Relaxed surfaces of Li2Si2O5 (Aem2)

Miller indices refer to the conventional cell with roughly a = 5.8 Å, b = 14.6 Å, c = 4.8 Å. A slab's termination, or an adsorbate's site, needn't be the most stable one. Unless it was free, the lattice is the bulk crystal's, which may come from another functional.

A (010) slab (8 Li, 20 O and 8 Si atoms), relaxed in r2SCAN:
36
Lattice="4.8015 0 0 0 5.9485 0 0 0 26.8848" pbc="T T F"
Li 4.782 2.192 7.196
Li 2.381 3.756 7.196
O 1.815 2.021 7.292
O 4.216 3.927 7.292
O 3.926 0.55 7.987
O 1.526 5.399 7.987
Si 2.326 0.886 8.249
Si 4.727 5.063 8.249
O 2.138 1.273 9.816
O 4.539 4.676 9.816
Si 2.356 0.886 11.375
Si 4.756 5.063 11.375
O 3.951 0.542 11.622
O 1.55 5.406 11.622
O 1.878 2.005 12.379
O 4.279 3.944 12.379
Li 4.764 2.101 12.603
Li 2.363 3.847 12.603
Li 2.363 2.101 14.281
Li 4.764 3.847 14.281
O 4.279 2.005 14.505
O 1.878 3.944 14.505
O 1.55 0.542 15.262
O 3.951 5.406 15.262
Si 4.756 0.886 15.51
Si 2.356 5.063 15.51
O 4.539 1.273 17.069
O 2.138 4.676 17.069
Si 4.727 0.886 18.635
Si 2.326 5.063 18.635
O 1.526 0.55 18.897
O 3.926 5.399 18.897
O 4.216 2.021 19.593
O 1.815 3.927 19.593
Li 2.381 2.192 19.689
Li 4.782 3.756 19.689

A (100) slab (8 Li, 20 O and 8 Si atoms), relaxed in r2SCAN:
36
Lattice="4.8015 0 0 -2.4008 7.256 0 0 0 24.2057" pbc="T T F"
Li 0.012 0.725 7.142
Li 0.012 6.531 7.142
O 1.852 1.034 7.168
O 1.852 6.222 7.168
O 2.132 3.628 7.77
Si 2.335 2.085 8.234
Si 2.335 5.171 8.234
O 3.939 1.856 8.588
O -0.862 5.399 8.588
O 1.538 1.9 9.683
O 1.538 5.356 9.683
Si -0.066 2.089 10.029
Si -0.066 5.167 10.029
O -0.324 3.628 10.476
O 4.272 1.047 11.12
O -0.529 6.209 11.12
Li 2.346 0.849 11.229
Li 2.346 6.407 11.229
Li -0.055 0.849 12.977
Li -0.055 6.407 12.977
O 1.872 1.047 13.086
O 1.872 6.209 13.086
O 2.076 3.628 13.729
Si 2.335 2.089 14.177
Si 2.335 5.167 14.177
O 3.938 1.9 14.523
O -0.863 5.356 14.523
O 1.538 1.856 15.618
O 1.538 5.399 15.618
Si -0.066 2.085 15.971
Si -0.066 5.171 15.971
O -0.269 3.628 16.435
O 4.253 1.034 17.038
O -0.549 6.222 17.038
Li 2.413 0.725 17.063
Li 2.413 6.531 17.063
